Relaxed crystal structures

Y4MgN3 (P63/mmc), relaxed in r2SCAN:
{"group": "P6_3/mmc", "cell": {"a": 3.478, "c": 28.013}, "sites": [["Y", "4e", 0, 0, 0.1473], ["Y", "4f", "1/3", "2/3", 0.0489], ["Mg", "2c", "1/3", "2/3", 0.25], ["N", "2a", 0, 0, 0], ["N", "4f", "1/3", "2/3", 0.6032]]}
